Relaxed point defects in Al7Ga5Cu12S24 (P1)

Each is one defect in a periodic cell, named by the atoms that it adds and removes. Nearby atoms may have rearranged, and its site needn't be the most stable one. Unless it was free, the lattice is the bulk crystal's, which may come from another functional.

Cu in place of one S atom (Al14Cu25Ga10S47, charge +1), relaxed in r2SCAN:
96
Lattice="-9.8521 0.0024 -0.0004 1.4703 1.2141 11.4651 1.4673 15.7063 -0.0003" pbc="T T T"
Al -3.536 4.065 0.158
S -9.122 5.161 0.246
Al -7.726 11.917 0.171
S -3.456 13.026 0.288
S 0.016 1.461 0.632
S -4.192 9.327 0.648
Cu -2.133 0.614 0.843
Cu -6.34 8.481 0.848
Ga -7.045 4.824 1.111
Ga -1.362 12.663 1.129
S -2.79 5.894 1.24
S -6.981 13.767 1.232
S -3.542 2.294 1.584
S -7.733 10.159 1.607
Cu -5.631 1.321 1.792
Cu 0.017 9.22 1.796
Cu -0.668 5.512 2.044
Cu -4.868 13.37 2.069
S -6.338 6.675 2.261
S -0.656 14.531 2.263
S -7.054 2.989 2.526
S -1.396 10.866 2.56
Al -9.136 2.109 2.683
Al -3.467 9.977 2.689
Cu -4.203 6.25 3.038
Cu 1.492 14.138 3.045
S 0.015 7.409 3.188
S -4.194 15.272 3.224
S -0.669 3.717 3.477
S -4.865 11.57 3.495
Al -2.754 2.877 3.6
Al -6.969 10.748 3.646
Al -7.748 7.112 3.984
Al -2.098 14.888 3.966
S -3.466 8.176 4.086
S -7.637 16.058 4.105
Cu -6.314 3.971 4.418
S -4.138 4.445 4.499
S 1.495 12.336 4.463
Cu -0.668 11.481 4.654
S -2.809 1.069 4.986
Ga -1.383 7.851 4.951
S -6.973 8.944 5.034
Ga -5.541 15.834 5.056
S -7.775 5.327 5.424
S -2.075 13.144 5.408
Cu -0.018 4.367 5.613
Cu -4.19 12.257 5.621
Cu -0.694 0.684 5.87
Cu -4.854 8.551 5.882
Cu -5.923 2.054 5.987
S -0.662 9.702 6.083
S -1.381 6.04 6.381
S -5.581 13.922 6.372
Al -3.441 5.175 6.539
Al -7.64 13.015 6.499
Cu 1.489 9.307 6.849
Cu -3.724 1.376 6.988
S 0.049 2.569 6.997
S -4.16 10.448 7.018
S -4.845 6.76 7.311
S 0.813 14.608 7.301
Ga -6.96 5.918 7.49
Ga -1.288 13.727 7.465
Al -7.672 2.222 7.723
Al -2.069 10.102 7.815
S -3.441 3.376 7.94
S -7.644 11.226 7.9
S 1.477 7.523 8.282
S -2.711 15.344 8.3
Cu -0.672 6.674 8.481
Cu -4.89 14.491 8.471
Ga -1.317 2.998 8.796
Ga -5.57 10.872 8.774
S -6.962 4.064 8.85
S -1.306 11.936 8.89
S -2.074 8.329 9.236
S -6.247 16.19 9.19
Cu -4.179 7.427 9.438
Cu 1.508 15.256 9.413
Cu -4.869 3.711 9.724
Cu 0.814 11.55 9.703
S -0.648 4.88 9.898
S -4.847 12.726 9.911
S -1.369 1.194 10.206
S -5.587 9.073 10.209
Al -7.652 8.184 10.323
Al -1.976 16.018 10.347
Cu 1.5 4.455 10.661
Cu -2.699 12.325 10.682
S -4.161 5.61 10.829
S 1.507 13.462 10.83
S -4.831 1.917 11.132
S 0.818 9.774 11.141
Ga -1.307 8.936 11.299
Ga -5.486 16.774 11.268

Cu in place of one S atom (Al14Cu25Ga10S47, charge -1), loosely relaxed in r2SCAN:
96
Lattice="-9.8521 0.0024 -0.0004 1.4703 1.2141 11.4651 1.4673 15.7063 -0.0003" pbc="T T T"
Al -7.733 11.92 0.122
S -3.442 12.982 0.15
Al -3.563 4.067 0.209
S -9.122 5.236 0.359
S -4.224 9.317 0.621
S -0.004 1.455 0.677
Cu -2.155 0.604 0.854
Cu -6.361 8.444 0.856
Ga -1.383 12.664 1.074
Ga -7.054 4.759 1.207
S -6.992 13.762 1.165
S -2.815 5.905 1.286
S -3.559 2.289 1.611
S -7.747 10.155 1.569
Cu -5.689 1.354 1.806
Cu 0.009 9.207 1.806
Cu -4.893 13.241 1.919
Cu -0.709 5.51 2.122
S -0.634 14.485 2.228
S -6.344 6.666 2.291
S -1.431 10.855 2.514
S -7.07 2.995 2.632
Al -9.113 2.069 2.732
Al -3.49 9.948 2.662
Cu 1.53 14.124 3.021
S -4.142 15.113 2.987
Cu -4.238 6.197 3.1
S 0.026 7.415 3.222
S -4.89 11.531 3.439
S -0.698 3.691 3.504
Al -2.803 2.887 3.646
Al -6.995 10.729 3.62
Al -2.124 14.871 3.89
Al -7.731 7.073 4.024
S -3.47 8.16 4.075
S -7.588 16.002 4.109
S 1.453 12.3 4.428
S -4.255 4.4 4.553
Cu -0.712 11.464 4.615
S -2.741 1.016 4.925
Ga -5.346 15.716 4.947
Ga -1.391 7.84 4.959
S -6.983 8.943 5.036
S -2.104 13.137 5.37
S -7.755 5.331 5.477
Cu -0.017 4.381 5.625
Cu -4.186 12.155 5.566
Cu -6.209 3.617 5.682
Cu -0.628 0.721 5.889
Cu -4.87 8.505 5.872
S -0.685 9.702 6.075
S -5.629 13.726 6.325
Cu -5.809 1.437 6.406
S -1.406 6.044 6.387
Al -3.467 5.137 6.538
Al -7.677 12.949 6.48
Cu 1.461 9.286 6.839
Cu -3.424 1.408 6.985
S 0.121 2.609 7.038
S -4.171 10.393 7.011
S -4.845 6.752 7.334
S 0.81 14.585 7.283
Ga -1.306 13.741 7.417
Ga -6.978 5.932 7.557
Al -7.463 2.554 7.651
Al -2.085 10.085 7.811
S -7.692 11.18 7.914
S -3.361 3.399 7.998
S -2.71 15.4 8.226
S 1.453 7.555 8.322
Cu -4.939 14.638 8.307
Cu -0.68 6.667 8.488
Ga -5.59 10.878 8.749
Ga -1.239 3.037 8.817
S -1.327 11.933 8.847
S -7.022 4.258 9.095
S -6.234 16.334 9.106
S -2.088 8.322 9.243
Cu 1.559 15.299 9.376
Cu -4.197 7.42 9.464
Cu -4.874 3.733 9.709
Cu 0.776 11.544 9.708
S -4.882 12.771 9.829
S -0.66 4.926 9.966
S -1.365 1.2 10.203
S -5.605 9.083 10.205
Al -1.986 16.046 10.299
Al -7.664 8.187 10.364
Cu -2.768 12.283 10.61
S 1.504 13.466 10.782
Cu 1.424 4.531 10.853
S -4.176 5.629 10.883
S -4.838 1.93 11.109
S 0.785 9.776 11.155
Ga -5.511 16.803 11.207
Ga -1.332 8.918 11.312

Cu in place of one S atom (Al14Cu25Ga10S47, charge -3), loosely relaxed in r2SCAN:
96
Lattice="-9.8521 0.0024 -0.0004 1.4703 1.2141 11.4651 1.4673 15.7063 -0.0003" pbc="T T T"
Al -3.536 4.063 0.093
S -9.231 5.268 0.201
Al -7.751 11.913 0.202
S -3.441 13.05 0.181
S -4.207 9.324 0.624
S 0.142 1.512 0.727
Cu -2.037 0.671 0.819
Cu -6.371 8.441 0.858
Ga -1.393 12.731 1.12
S -2.792 5.899 1.221
S -6.959 13.756 1.203
Ga -7.186 4.329 1.275
S -3.499 2.316 1.578
S -7.746 10.151 1.625
Cu -0.014 9.231 1.81
Cu -5.589 1.324 1.863
Cu -4.853 13.276 1.989
Cu -0.675 5.503 2.051
S -6.378 6.638 2.219
S -0.641 14.558 2.251
S -1.429 10.902 2.53
Al -3.479 9.972 2.663
Al -8.982 2.039 2.853
Cu -4.254 6.31 2.958
Cu 1.496 14.063 3.007
S 0.029 7.422 3.192
S -4.128 15.093 3.152
S -6.855 2.437 3.478
S -0.61 3.695 3.467
S -4.867 11.547 3.488
Al -2.732 2.914 3.615
Al -6.973 10.741 3.658
Al -7.679 7.111 3.932
Al -2.087 14.964 3.965
S -3.442 8.188 4.05
S -7.745 15.912 4.15
S -4.095 4.558 4.421
S 1.467 12.297 4.465
Cu -0.713 11.499 4.635
Ga -1.371 7.823 4.944
Ga -5.417 16.2 4.909
S -6.967 8.959 5.038
S -2.929 1.16 5.058
Cu -6.142 3.754 5.277
S -7.733 5.426 5.436
S -2.069 13.183 5.405
Cu 0.029 4.403 5.602
Cu -4.149 12.196 5.618
Cu -4.843 8.521 5.839
Cu -0.744 0.767 5.879
S -0.692 9.712 6.06
Cu -4.805 2.058 6.419
S -1.372 6.048 6.388
Al -3.441 5.122 6.508
Al -7.67 12.978 6.519
S -5.612 13.709 6.452
Cu 1.456 9.307 6.812
S 0.286 2.583 6.938
S -4.166 10.397 7.029
Al -7.129 2.602 7.235
Cu -4.823 15.965 7.196
S -4.803 6.763 7.287
S 0.795 14.612 7.294
Ga -6.932 5.938 7.524
Ga -1.345 13.833 7.464
S -3.323 3.316 7.845
Al -2.07 10.109 7.81
S -7.716 11.184 7.93
S -2.698 15.479 8.238
S 1.479 7.567 8.26
Cu -0.639 6.652 8.489
Ga -1.178 2.996 8.667
Cu -5.67 14.239 8.677
Ga -5.62 10.811 8.762
S -1.343 11.974 8.846
S -6.924 4.158 8.938
S -2.037 8.347 9.222
S -6.194 16.37 9.162
Cu -4.14 7.416 9.414
Cu 1.629 15.27 9.358
Cu -4.743 3.741 9.628
Cu 0.754 11.607 9.711
S -0.589 4.853 9.887
S -4.889 12.631 9.966
S -1.299 1.216 10.179
S -5.602 9.042 10.191
Al -7.702 8.195 10.322
Al -1.946 16.103 10.269
Cu 1.54 4.485 10.727
Cu -2.687 12.319 10.664
S -4.093 5.627 10.776
S 1.502 13.493 10.835
S 0.795 9.835 11.134
S -4.764 1.98 11.158
Ga -1.294 8.922 11.302
Ga -5.425 16.821 11.254

Cu in place of one S atom (Al14Cu25Ga10S47, charge -2, atomic moments summing to 0.6 μB), loosely relaxed in r2SCAN:
96
Lattice="-9.8521 0.0024 -0.0004 1.4703 1.2141 11.4651 1.4673 15.7063 -0.0003" pbc="T T T"
Al -3.508 4.03 0.134
Al -7.742 11.914 0.219
S -9.11 5.15 0.273
S -3.433 13.041 0.266
S -4.186 9.329 0.64
S 0.083 1.476 0.674
Cu -2.07 0.617 0.833
Cu -6.348 8.482 0.843
Ga -7.021 4.773 1.152
S -2.778 5.885 1.217
Ga -1.369 12.722 1.168
S -6.95 13.74 1.258
S -3.502 2.291 1.582
S -7.738 10.149 1.649
Cu -5.631 1.378 1.799
Cu -0.003 9.235 1.809
Cu -0.666 5.494 2.057
Cu -4.833 13.361 2.077
S -6.337 6.689 2.25
S -0.6 14.553 2.301
S -1.409 10.884 2.565
Al -9.078 2.091 2.746
S -7.012 3.046 2.653
Al -3.47 9.988 2.686
Cu -4.187 6.283 2.997
Cu 1.571 14.171 3.101
S 0.014 7.418 3.184
S -4.133 15.255 3.167
S -0.665 3.706 3.48
S -4.856 11.566 3.507
Al -2.772 2.893 3.631
Al -6.965 10.769 3.677
Al -7.735 7.125 3.98
Al -2.082 14.98 3.977
S -3.457 8.189 4.068
S -7.536 16.07 4.149
S -4.178 4.504 4.414
S 1.477 12.326 4.481
Cu -0.695 11.506 4.668
Cu -6.347 3.513 4.962
Ga -1.384 7.82 4.956
S -6.969 8.96 5.047
Ga -6.687 0.594 5.087
S -2.887 1.151 5.076
S -7.745 5.4 5.401
S -2.084 13.182 5.406
Cu 0.014 4.388 5.614
Cu -4.173 12.217 5.656
Cu -0.672 0.747 5.843
Cu -4.849 8.518 5.872
S -0.684 9.695 6.076
Cu -4.893 2.014 6.258
S -1.403 6.025 6.374
S -5.61 13.77 6.445
Al -3.469 5.091 6.491
Al -7.642 12.98 6.535
Cu 1.462 9.288 6.847
S 0.273 2.57 6.942
S -4.161 10.397 7.038
Al -7.144 2.587 7.124
S -4.815 6.738 7.297
S 0.807 14.605 7.28
Ga -6.947 5.917 7.49
Ga -1.325 13.809 7.468
Cu -4.73 16.041 7.46
S -3.383 3.275 7.818
Al -2.068 10.098 7.824
S -7.693 11.171 7.945
S 1.47 7.523 8.296
S -2.652 15.417 8.304
Cu -0.677 6.635 8.479
Ga -1.214 2.942 8.653
Cu -5.713 14.183 8.682
Ga -5.601 10.808 8.774
S -6.946 4.128 8.873
S -1.312 11.947 8.862
S -2.064 8.319 9.233
S -6.254 16.298 9.233
Cu -4.166 7.377 9.435
Cu 1.586 15.207 9.379
Cu -4.795 3.688 9.599
Cu 0.782 11.552 9.736
S -0.633 4.838 9.881
S -4.875 12.611 9.991
S -1.309 1.193 10.196
S -5.588 9.018 10.216
Al -7.658 8.141 10.343
Al -1.935 16.055 10.313
Cu 1.513 4.435 10.667
Cu -2.655 12.339 10.675
S -4.138 5.575 10.834
S 1.495 13.448 10.87
S -4.793 1.94 11.126
S 0.82 9.756 11.152
Ga -1.304 8.92 11.296
Ga -5.449 16.759 11.275

Cu in place of one S atom (Al14Cu25Ga10S47, charge -4, atomic moments summing to 0.6 μB), loosely relaxed in r2SCAN:
96
Lattice="-9.8521 0.0024 -0.0004 1.4703 1.2141 11.4651 1.4673 15.7063 -0.0003" pbc="T T T"
Al -3.536 4.065 0.097
S -9.242 5.263 0.178
Al -7.751 11.916 0.202
S -3.459 13.026 0.204
S -4.202 9.322 0.63
S 0.143 1.512 0.71
Cu -2.03 0.657 0.853
Cu -6.37 8.454 0.853
Ga -1.406 12.731 1.124
S -2.803 5.912 1.233
S -6.95 13.747 1.202
Ga -7.204 4.341 1.282
S -3.497 2.314 1.584
S -7.745 10.157 1.63
Cu -0.015 9.231 1.808
Cu -5.581 1.291 1.861
Cu -0.679 5.506 2.033
Cu -4.844 13.303 2.018
S -6.386 6.659 2.22
S -0.646 14.539 2.272
S -1.424 10.896 2.543
Al -3.476 9.976 2.668
Al -8.989 2.03 2.838
Cu -4.263 6.338 2.96
Cu 1.497 14.045 2.987
S 0.019 7.426 3.19
S -4.138 15.106 3.209
S -6.853 2.444 3.427
S -0.602 3.703 3.453
S -4.862 11.55 3.494
Al -2.718 2.912 3.613
Al -6.968 10.753 3.661
Al -7.688 7.128 3.932
Al -2.089 14.975 3.984
S -3.446 8.201 4.062
S -7.772 15.901 4.112
S -4.065 4.578 4.398
S 1.472 12.3 4.474
Cu -0.71 11.495 4.65
Ga -6.936 0.604 4.979
Ga -1.377 7.797 4.953
S -6.971 8.972 5.038
S -2.902 1.168 5.064
Cu -6.121 3.778 5.196
S -7.728 5.442 5.413
S -2.055 13.184 5.424
Cu 0.045 4.385 5.602
Cu -4.142 12.204 5.625
Cu -4.852 8.533 5.846
Cu -0.718 0.775 5.88
S -0.695 9.699 6.06
Cu -4.779 2.078 6.383
S -1.379 6.022 6.392
Al -3.473 5.115 6.513
Al -7.648 12.996 6.521
S -5.594 13.727 6.452
Cu 1.455 9.314 6.814
S 0.374 2.554 6.896
S -4.16 10.403 7.033
Al -7.111 2.59 7.09
Cu -4.778 15.99 7.23
S -4.817 6.779 7.288
S 0.813 14.615 7.298
Ga -6.938 5.919 7.513
Ga -1.324 13.834 7.486
Al -2.066 10.101 7.812
S -3.417 3.347 7.853
S -7.708 11.191 7.926
S 1.474 7.565 8.248
S -2.68 15.444 8.277
Cu -0.646 6.647 8.495
Ga -1.194 2.966 8.621
Cu -5.662 14.234 8.679
Ga -5.617 10.809 8.763
S -6.957 4.122 8.883
S -1.331 11.956 8.852
S -2.046 8.344 9.222
S -6.188 16.35 9.165
Cu -4.148 7.404 9.423
Cu 1.63 15.272 9.376
Cu -4.799 3.746 9.65
Cu 0.77 11.607 9.713
S -0.612 4.869 9.907
S -4.887 12.621 9.969
S -1.307 1.174 10.243
S -5.608 9.042 10.19
Al -7.71 8.19 10.309
Al -1.929 16.082 10.298
Cu 1.528 4.474 10.693
Cu -2.685 12.309 10.661
S -4.108 5.625 10.795
S 1.501 13.487 10.846
S 0.794 9.834 11.13
S -4.764 1.969 11.161
Ga -5.425 16.815 11.244
Ga -1.295 8.916 11.3

Cu in place of one Ga atom (Al14Cu25Ga9S48, charge -2), relaxed in r2SCAN:
96
Lattice="-9.8521 0.0024 -0.0004 1.4703 1.2141 11.4651 1.4673 15.7063 -0.0003" pbc="T T T"
Al -3.504 4.126 0.219
Al -7.726 11.901 0.165
S -9.102 5.186 0.261
S -3.45 13.033 0.257
S 0.019 1.477 0.633
S -4.189 9.319 0.637
Cu -2.132 0.617 0.846
Cu -6.305 8.502 0.853
Ga -7.025 4.846 1.11
Ga -1.374 12.637 1.127
S -6.964 13.756 1.227
S -2.763 5.896 1.255
S -3.529 2.287 1.599
S -7.741 10.171 1.614
Cu -5.637 1.372 1.796
Cu 0.006 9.192 1.75
Cu -0.678 5.49 2.049
Cu -4.853 13.35 2.06
S -6.312 6.685 2.267
S -0.661 14.521 2.254
S -7.052 3.022 2.549
Al -3.498 9.956 2.608
S -1.404 10.858 2.553
Al -9.114 2.135 2.678
Cu -4.147 6.255 3.013
Cu 1.493 14.121 3.024
S 0.032 7.41 3.189
S -4.152 15.267 3.192
S -0.659 3.698 3.497
S -4.854 11.577 3.509
Al -2.772 2.904 3.626
Al -6.949 10.746 3.635
Al -7.73 7.095 3.973
Al -2.054 14.941 3.988
S -3.455 8.195 4.079
S -7.639 16.047 4.078
S -4.167 4.47 4.475
S 1.504 12.336 4.463
Cu -6.34 3.65 4.65
Cu -0.68 11.489 4.636
Ga -1.376 7.852 4.939
Ga -5.56 15.7 4.948
S -2.773 1.093 5.024
S -6.967 8.945 5.027
S -7.728 5.323 5.407
S -2.064 13.173 5.401
Cu 0.024 4.389 5.612
Cu -4.17 12.247 5.622
Cu -0.659 0.686 5.88
Cu -4.839 8.558 5.879
S -6.316 1.858 6.077
S -0.658 9.715 6.064
S -1.384 6.034 6.361
S -5.576 13.908 6.379
Al -3.451 5.166 6.501
Al -7.638 12.996 6.507
Cu -4.158 1.454 6.847
Cu 1.486 9.299 6.846
S 0.037 2.588 7.025
S -4.144 10.456 7.022
S -4.834 6.761 7.304
S 0.823 14.602 7.301
Ga -6.958 5.952 7.473
Ga -1.297 13.722 7.485
Al -7.718 2.273 7.81
Al -2.054 10.033 7.847
S -3.441 3.368 7.905
S -7.624 11.22 7.898
S 1.483 7.528 8.294
S -2.698 15.376 8.279
Cu -0.682 6.687 8.471
Cu -4.859 14.522 8.483
Ga -1.364 3.041 8.798
Ga -5.546 10.839 8.79
S -6.958 4.104 8.869
S -1.303 11.934 8.883
S -2.052 8.33 9.223
S -6.254 16.201 9.223
Cu -4.122 7.429 9.428
Cu 1.494 15.272 9.427
Cu -4.841 3.727 9.706
Cu 0.834 11.525 9.709
S -0.658 4.887 9.908
S -4.855 12.735 9.898
S -1.383 1.215 10.203
S -5.556 9.052 10.207
Al -1.98 16.025 10.325
Al -7.672 8.254 10.358
Cu 1.492 4.491 10.666
Cu -2.704 12.297 10.7
S -4.137 5.613 10.839
S 1.51 13.474 10.828
S -4.829 1.929 11.127
S 0.817 9.779 11.128
Cu -1.296 8.906 11.309
Ga -5.482 16.786 11.291

Cu in place of one Ga atom (Al14Cu25Ga9S48, charge -1, atomic moments summing to 0.9 μB), relaxed in r2SCAN:
96
Lattice="-9.8521 0.0024 -0.0004 1.4703 1.2141 11.4651 1.4673 15.7063 -0.0003" pbc="T T T"
Al -3.511 4.099 0.212
Al -7.72 11.916 0.158
S -9.111 5.181 0.269
S -3.448 13.03 0.257
S 0.018 1.478 0.636
S -4.163 9.337 0.631
Cu -2.132 0.618 0.844
Cu -6.28 8.507 0.846
Ga -7.028 4.832 1.114
Ga -1.37 12.658 1.127
S -2.764 5.89 1.244
S -6.961 13.757 1.228
S -3.532 2.285 1.603
S -7.708 10.163 1.602
Cu 0.036 9.213 1.748
Cu -5.641 1.371 1.798
Cu -0.679 5.496 2.061
Cu -4.85 13.354 2.059
S -6.301 6.682 2.259
S -0.655 14.527 2.257
S -7.053 3.024 2.553
Al -3.472 9.969 2.634
S -1.383 10.863 2.551
Al -9.115 2.13 2.681
Cu -4.137 6.259 3.016
Cu 1.497 14.121 3.025
S 0.045 7.416 3.187
S -4.153 15.267 3.192
S -0.662 3.7 3.501
S -4.848 11.575 3.501
Al -2.772 2.894 3.634
Al -6.942 10.745 3.644
Al -7.717 7.096 3.98
Al -2.056 14.941 3.988
S -3.445 8.196 4.08
S -7.639 16.045 4.081
S -4.164 4.472 4.472
S 1.507 12.33 4.459
Cu -0.677 11.492 4.643
Cu -6.338 3.647 4.653
Ga -1.365 7.851 4.943
Ga -5.56 15.7 4.948
S -2.775 1.089 5.029
S -6.96 8.945 5.033
S -7.728 5.323 5.404
S -2.066 13.168 5.401
Cu 0.022 4.392 5.615
Cu -4.173 12.247 5.619
Cu -0.658 0.688 5.88
Cu -4.834 8.549 5.876
S -6.317 1.857 6.078
S -0.657 9.714 6.07
S -1.384 6.04 6.367
S -5.579 13.902 6.376
Al -3.451 5.161 6.503
Al -7.644 13.002 6.504
Cu -4.161 1.455 6.848
Cu 1.49 9.301 6.843
S 0.038 2.588 7.023
S -4.155 10.451 7.019
S -4.841 6.758 7.304
S 0.824 14.605 7.304
Ga -6.965 5.939 7.472
Ga -1.298 13.745 7.474
Al -7.719 2.268 7.811
Al -2.062 10.054 7.832
S -3.444 3.369 7.906
S -7.637 11.219 7.904
S 1.474 7.53 8.291
S -2.703 15.377 8.28
Cu -0.688 6.683 8.483
Cu -4.86 14.524 8.477
Ga -1.366 3.031 8.789
Ga -5.558 10.847 8.781
S -6.96 4.105 8.872
S -1.309 11.945 8.874
S -2.07 8.332 9.214
S -6.255 16.196 9.225
Cu -4.139 7.428 9.43
Cu 1.495 15.268 9.431
Cu -4.845 3.72 9.704
Cu 0.813 11.516 9.705
S -0.659 4.879 9.91
S -4.852 12.734 9.891
S -1.381 1.214 10.203
S -5.577 9.055 10.213
Al -1.98 16.028 10.325
Al -7.69 8.225 10.355
Cu 1.492 4.485 10.666
Cu -2.714 12.301 10.687
S -4.142 5.61 10.839
S 1.51 13.464 10.831
S -4.829 1.928 11.13
S 0.794 9.786 11.143
Cu -1.312 8.906 11.302
Ga -5.482 16.79 11.29

Cu in place of one Al atom (Al13Cu25Ga10S48, charge -2), relaxed in r2SCAN:
96
Lattice="-9.8521 0.0024 -0.0004 1.4703 1.2141 11.4651 1.4673 15.7063 -0.0003" pbc="T T T"
Al -3.533 4.103 0.162
Al -7.719 11.898 0.162
S -9.129 5.146 0.281
S -3.445 13.03 0.26
S 0.012 1.453 0.645
S -4.188 9.337 0.655
Cu -2.145 0.627 0.844
Cu -6.337 8.483 0.818
Ga -7.108 4.822 1.108
Ga -1.362 12.666 1.126
S -2.763 5.917 1.237
S -6.964 13.746 1.233
S -3.525 2.317 1.597
S -7.739 10.161 1.611
Cu -5.623 1.362 1.789
Cu -0.017 9.218 1.783
Cu -0.635 5.492 2.053
Cu -4.851 13.354 2.059
S -6.324 6.676 2.247
S -0.656 14.538 2.261
S -7.039 2.994 2.557
S -1.395 10.897 2.579
Al -9.11 2.142 2.674
Al -3.455 9.976 2.674
Cu -4.178 6.281 3.012
Cu 1.496 14.121 3.031
S 0.036 7.415 3.195
S -4.155 15.264 3.195
S -0.667 3.703 3.507
S -4.856 11.57 3.495
Al -2.766 2.899 3.639
Al -6.96 10.733 3.637
Al -7.717 7.079 3.971
Al -2.06 14.943 3.989
S -3.438 8.194 4.083
S -7.645 16.048 4.08
S -4.161 4.48 4.453
S 1.513 12.336 4.472
Cu -6.324 3.629 4.644
Cu -0.666 11.504 4.667
S -2.776 1.09 5.029
Ga -1.35 7.848 4.952
S -6.957 8.939 5.015
Ga -5.571 15.699 4.953
S -7.709 5.3 5.38
S -2.068 13.177 5.407
Cu 0.033 4.404 5.618
Cu -4.168 12.241 5.618
Cu -0.655 0.687 5.884
Cu -4.837 8.539 5.886
S -6.318 1.85 6.08
S -0.649 9.718 6.077
S -1.401 6.036 6.368
S -5.575 13.899 6.379
Al -3.474 5.175 6.498
Al -7.632 12.971 6.533
Cu -4.164 1.459 6.847
Cu 1.509 9.267 6.843
S 0.039 2.59 7.023
S -4.136 10.448 7.016
S -4.845 6.754 7.315
S 0.828 14.599 7.305
Ga -7.025 5.986 7.477
Ga -1.297 13.75 7.479
Al -7.714 2.284 7.819
Al -2.053 10.086 7.82
S -3.447 3.372 7.898
S -7.622 11.206 7.92
S 1.475 7.531 8.272
S -2.704 15.382 8.281
Cu -0.619 6.667 8.454
Cu -4.863 14.525 8.481
Ga -1.37 3.044 8.783
Ga -5.536 10.776 8.835
S -6.964 4.109 8.868
S -1.306 11.948 8.881
S -2.028 8.334 9.235
S -6.256 16.2 9.224
Cu -4.15 7.446 9.443
Cu 1.492 15.276 9.431
Cu -4.85 3.731 9.701
Cu 0.795 11.53 9.724
S -0.646 4.881 9.907
S -4.858 12.739 9.893
S -1.389 1.22 10.201
S -5.553 9.053 10.219
Cu -7.637 8.156 10.345
Al -1.984 16.03 10.326
Cu 1.515 4.475 10.699
Cu -2.715 12.318 10.676
S -4.15 5.62 10.841
S 1.512 13.476 10.832
S -4.831 1.927 11.126
S 0.845 9.796 11.155
Ga -1.209 8.988 11.29
Ga -5.486 16.78 11.295

Cu in place of one Al atom (Al13Cu25Ga10S48, charge -1, atomic moments summing to 0.9 μB), relaxed in r2SCAN:
96
Lattice="-9.8521 0.0024 -0.0004 1.4703 1.2141 11.4651 1.4673 15.7063 -0.0003" pbc="T T T"
Al -3.532 4.088 0.165
Al -7.714 11.907 0.162
S -9.117 5.144 0.273
S -3.445 13.027 0.259
S 0.009 1.451 0.65
S -4.163 9.335 0.647
Cu -2.148 0.624 0.845
Cu -6.312 8.48 0.827
Ga -7.095 4.816 1.122
Ga -1.363 12.676 1.122
S -2.761 5.916 1.228
S -6.96 13.748 1.235
S -3.528 2.314 1.602
S -7.721 10.152 1.602
Cu -5.628 1.364 1.792
Cu -0.01 9.222 1.759
Cu -0.637 5.49 2.044
Cu -4.848 13.355 2.059
S -6.315 6.672 2.255
S -0.654 14.535 2.262
S -7.039 3.002 2.567
S -1.38 10.882 2.561
Al -9.108 2.134 2.679
Al -3.449 9.977 2.677
Cu -4.166 6.275 3.011
Cu 1.498 14.121 3.03
S 0.044 7.414 3.182
S -4.155 15.264 3.195
S -0.667 3.705 3.503
S -4.851 11.565 3.493
Al -2.772 2.897 3.647
Al -6.954 10.734 3.641
Al -7.711 7.081 3.981
Al -2.061 14.942 3.989
S -3.443 8.192 4.082
S -7.644 16.045 4.083
S -4.168 4.484 4.458
S 1.514 12.331 4.467
Cu -6.336 3.638 4.658
Cu -0.667 11.5 4.658
Ga -1.359 7.847 4.944
S -2.776 1.088 5.032
S -6.958 8.94 5.03
Ga -5.567 15.7 4.953
S -7.72 5.314 5.404
S -2.065 13.167 5.402
Cu 0.027 4.399 5.617
Cu -4.17 12.242 5.619
Cu -0.656 0.689 5.884
Cu -4.836 8.535 5.883
S -6.32 1.852 6.084
S -0.652 9.711 6.073
S -1.406 6.038 6.361
S -5.575 13.898 6.379
Al -3.481 5.168 6.504
Al -7.634 12.985 6.523
Cu -4.166 1.457 6.848
Cu 1.511 9.271 6.852
S 0.038 2.59 7.023
S -4.146 10.444 7.015
S -4.858 6.757 7.323
S 0.828 14.602 7.304
Ga -7.028 5.971 7.502
Ga -1.294 13.755 7.471
Al -7.717 2.278 7.82
Al -2.058 10.096 7.811
S -3.457 3.37 7.903
S -7.625 11.211 7.916
S 1.445 7.541 8.288
S -2.703 15.378 8.279
Cu -0.643 6.666 8.446
Cu -4.862 14.527 8.479
Ga -1.376 3.032 8.778
Ga -5.535 10.812 8.823
S -6.971 4.108 8.884
S -1.305 11.948 8.874
S -2.044 8.334 9.232
S -6.256 16.197 9.226
Cu 1.492 15.276 9.429
Cu -4.16 7.451 9.451
Cu -4.853 3.727 9.704
Cu 0.806 11.54 9.721
S -0.655 4.879 9.901
S -4.849 12.743 9.897
S -1.387 1.218 10.201
S -5.542 9.077 10.228
Cu -7.616 8.161 10.34
Al -1.984 16.03 10.323
Cu 1.503 4.472 10.704
Cu -2.707 12.32 10.671
S -4.153 5.619 10.847
S 1.514 13.472 10.831
S -4.832 1.927 11.13
S 0.859 9.795 11.124
Ga -1.217 8.974 11.282
Ga -5.485 16.781 11.294
